Relaxed crystal structures

YCo3 (R-3m), relaxed in revTPSS:
{"group": "R-3m", "cell": {"a": 4.922, "c": 23.995}, "sites": [["Y", "3a", 0, 0, 0], ["Y", "6c", 0, 0, 0.1405], ["Co", "3b", 0, 0, 0.5], ["Co", "6c", 0, 0, 0.3328], ["Co", "18h", 0.4989, 0.5011, 0.0811]]}
